Relaxed structures from a DFT study of the Al adatom on Al-terminated D022 Al3Nb(001)

They can include metastable forms and reference structures, such as a clean host or a free molecule. Learned potentials proposed many of the starting structures, and made any amorphous part.

The clean face (8 Al and 2 Nb atoms), relaxed in r2SCAN with the first 4 atoms held:
10
Lattice="3.8345 0 0 0 3.8345 0 0 0 24" pbc="T T F"
Al 1.917 0 6.5
Al 0 1.917 6.5
Al 0 0 8.645
Nb 1.917 1.917 8.645
Al 1.917 0 10.797
Al 0 1.917 10.797
Nb 0 0 12.954
Al 1.917 1.917 12.954
Al 1.917 0 15.064
Al 0 1.917 15.064

A slab (64 Al and 16 Nb atoms), relaxed in r2SCAN with the first 32 atoms held:
80
Lattice="7.669 -7.669 0 7.669 7.669 0 0 0 24" pbc="T T F"
Al 7.669 -5.752 6.5
Al 5.752 -3.834 6.5
Al 9.586 -3.835 6.5
Al 3.834 -1.917 6.5
Al 7.669 -1.917 6.5
Al 11.504 -1.917 6.5
Al 1.917 0 6.5
Al 5.752 0 6.5
Al 9.586 0 6.5
Al 13.421 0 6.5
Al 3.834 1.917 6.5
Al 7.669 1.917 6.5
Al 11.504 1.917 6.5
Al 5.752 3.834 6.5
Al 9.586 3.835 6.5
Al 7.669 5.752 6.5
Nb 5.752 -5.752 8.645
Al 3.834 -3.834 8.645
Al 7.669 -3.835 8.645
Nb 1.917 -1.917 8.645
Nb 5.752 -1.917 8.645
Nb 9.586 -1.917 8.645
Al 0 0 8.645
Al 3.834 0 8.645
Al 7.669 0 8.645
Al 11.504 0 8.645
Nb 1.917 1.917 8.645
Nb 5.752 1.917 8.645
Nb 9.586 1.917 8.645
Al 3.835 3.834 8.645
Al 7.669 3.835 8.645
Nb 5.752 5.752 8.645
Al 7.669 -5.752 10.797
Al 5.752 -3.834 10.797
Al 9.586 -3.835 10.797
Al 3.834 -1.917 10.797
Al 7.669 -1.917 10.797
Al 11.504 -1.917 10.797
Al 1.917 0 10.797
Al 5.752 0 10.797
Al 9.586 0 10.797
Al 13.421 0 10.797
Al 3.834 1.917 10.797
Al 7.669 1.917 10.797
Al 11.504 1.917 10.797
Al 5.752 3.834 10.797
Al 9.586 3.835 10.797
Al 7.669 5.752 10.797
Al 5.752 -5.752 12.954
Nb 3.834 -3.834 12.954
Nb 7.669 -3.835 12.954
Al 1.917 -1.917 12.954
Al 5.752 -1.917 12.954
Al 9.586 -1.917 12.954
Nb 0 0 12.954
Nb 3.834 0 12.954
Nb 7.669 0 12.954
Nb 11.504 0 12.954
Al 1.917 1.917 12.954
Al 5.752 1.917 12.954
Al 9.586 1.917 12.954
Nb 3.835 3.834 12.954
Nb 7.669 3.835 12.954
Al 5.752 5.752 12.954
Al 7.669 -5.752 15.064
Al 5.752 -3.834 15.064
Al 9.586 -3.835 15.064
Al 3.834 -1.917 15.064
Al 7.669 -1.917 15.064
Al 11.504 -1.917 15.064
Al 1.917 0 15.064
Al 5.752 0 15.064
Al 9.586 0 15.064
Al 13.421 0 15.064
Al 3.834 1.917 15.064
Al 7.669 1.917 15.064
Al 11.504 1.917 15.064
Al 5.752 3.834 15.064
Al 9.586 3.835 15.064
Al 7.669 5.752 15.064

A slab (65 Al and 16 Nb atoms), relaxed in r2SCAN with the first 32 atoms held:
81
Lattice="7.669 -7.669 0 7.669 7.669 0 0 0 24" pbc="T T F"
Al 7.669 -5.752 6.5
Al 5.752 -3.834 6.5
Al 9.586 -3.835 6.5
Al 3.834 -1.917 6.5
Al 7.669 -1.917 6.5
Al 11.504 -1.917 6.5
Al 1.917 0 6.5
Al 5.752 0 6.5
Al 9.586 0 6.5
Al 13.421 0 6.5
Al 3.834 1.917 6.5
Al 7.669 1.917 6.5
Al 11.504 1.917 6.5
Al 5.752 3.834 6.5
Al 9.586 3.835 6.5
Al 7.669 5.752 6.5
Nb 5.752 -5.752 8.645
Al 3.834 -3.834 8.645
Al 7.669 -3.835 8.645
Nb 1.917 -1.917 8.645
Nb 5.752 -1.917 8.645
Nb 9.586 -1.917 8.645
Al 0 0 8.645
Al 3.834 0 8.645
Al 7.669 0 8.645
Al 11.504 0 8.645
Nb 1.917 1.917 8.645
Nb 5.752 1.917 8.645
Nb 9.586 1.917 8.645
Al 3.835 3.834 8.645
Al 7.669 3.835 8.645
Nb 5.752 5.752 8.645
Al 7.67 -5.749 10.818
Al 5.754 -3.835 10.818
Al 9.584 -3.834 10.818
Al 3.834 -1.92 10.794
Al 7.669 -1.92 10.818
Al 11.504 -1.919 10.795
Al 1.915 0 10.795
Al 5.754 0 10.795
Al 9.584 0 10.794
Al 13.424 0 10.794
Al 3.834 1.92 10.795
Al 7.669 1.917 10.797
Al 11.504 1.919 10.795
Al 5.752 3.835 10.797
Al 9.586 3.834 10.797
Al 7.669 5.752 10.797
Nb 3.834 0 12.888
Nb 11.504 0 12.888
Nb 7.669 3.834 12.939
Nb 7.669 -3.834 13.017
Al 1.925 -1.911 12.955
Al 5.747 -1.913 12.989
Al 9.59 -1.912 12.989
Al 13.415 -1.91 12.955
Nb 7.668 0.005 12.973
Al 1.922 1.914 12.989
Al 5.744 1.911 12.955
Al 9.593 1.91 12.955
Al 13.417 1.913 12.989
Nb 3.84 3.836 12.973
Nb 11.498 3.833 12.973
Nb 7.67 7.664 12.973
Al 7.668 -5.799 15.128
Al 5.705 -3.833 15.128
Al 9.634 -3.835 15.128
Al 3.834 -1.874 15.053
Al 7.67 -1.87 15.128
Al 11.503 -1.872 15.053
Al 1.962 0 15.053
Al 5.707 -0.001 15.053
Al 9.63 0.001 15.053
Al 13.378 -0.001 15.054
Al 3.835 1.874 15.054
Al 7.668 1.922 15.051
Al 11.504 1.872 15.053
Al 5.757 3.836 15.051
Al 9.581 3.833 15.051
Al 7.67 5.746 15.051
Al 7.669 -3.834 16.845

A slab (65 Al and 16 Nb atoms), relaxed in r2SCAN with the first 32 atoms held:
81
Lattice="7.669 -7.669 0 7.669 7.669 0 0 0 24" pbc="T T F"
Al 7.669 -5.752 6.5
Al 5.752 -3.834 6.5
Al 9.586 -3.835 6.5
Al 3.834 -1.917 6.5
Al 7.669 -1.917 6.5
Al 11.504 -1.917 6.5
Al 1.917 0 6.5
Al 5.752 0 6.5
Al 9.586 0 6.5
Al 13.421 0 6.5
Al 3.834 1.917 6.5
Al 7.669 1.917 6.5
Al 11.504 1.917 6.5
Al 5.752 3.834 6.5
Al 9.586 3.835 6.5
Al 7.669 5.752 6.5
Nb 5.752 -5.752 8.645
Al 3.834 -3.834 8.645
Al 7.669 -3.835 8.645
Nb 1.917 -1.917 8.645
Nb 5.752 -1.917 8.645
Nb 9.586 -1.917 8.645
Al 0 0 8.645
Al 3.834 0 8.645
Al 7.669 0 8.645
Al 11.504 0 8.645
Nb 1.917 1.917 8.645
Nb 5.752 1.917 8.645
Nb 9.586 1.917 8.645
Al 3.835 3.834 8.645
Al 7.669 3.835 8.645
Nb 5.752 5.752 8.645
Al 7.679 -5.752 10.825
Al 5.754 -3.837 10.795
Al 9.586 -3.844 10.825
Al 3.832 -1.915 10.795
Al 7.671 -1.919 10.795
Al 11.501 -1.92 10.795
Al 1.917 0.009 10.825
Al 5.75 0.002 10.795
Al 9.586 -0.002 10.787
Al 13.423 0.002 10.795
Al 3.825 1.917 10.825
Al 7.667 1.917 10.787
Al 11.505 1.917 10.787
Al 5.75 3.832 10.795
Al 9.586 3.836 10.787
Al 7.671 5.754 10.795
Al 5.752 -1.917 12.92
Nb 7.675 0.006 12.924
Nb 11.498 0.006 12.924
Al 9.586 1.917 12.938
Nb 7.675 3.829 12.923
Nb 11.498 3.828 12.924
Al 5.752 5.752 12.919
Al 5.756 -5.752 12.95
Nb 7.659 -3.825 12.98
Al 1.917 -1.914 12.95
Al 9.586 -1.921 12.951
Nb 3.844 -0.01 12.98
Al 5.748 1.917 12.95
Nb 3.844 3.844 12.98
Nb 7.66 7.659 12.98
Al 1.917 1.917 13.176
Al 5.725 -3.827 15.031
Al 3.843 -1.944 15.03
Al 7.661 -1.891 15.031
Al 11.512 -1.891 15.03
Al 5.779 -0.007 15.031
Al 9.586 0.007 15.034
Al 13.394 -0.008 15.03
Al 7.677 1.917 15.034
Al 11.496 1.917 15.034
Al 5.779 3.842 15.03
Al 9.586 3.827 15.034
Al 7.661 5.725 15.03
Al 7.632 -5.752 15.178
Al 9.586 -3.797 15.178
Al 1.917 -0.038 15.178
Al 3.872 1.917 15.178
Al 1.917 1.917 16.907
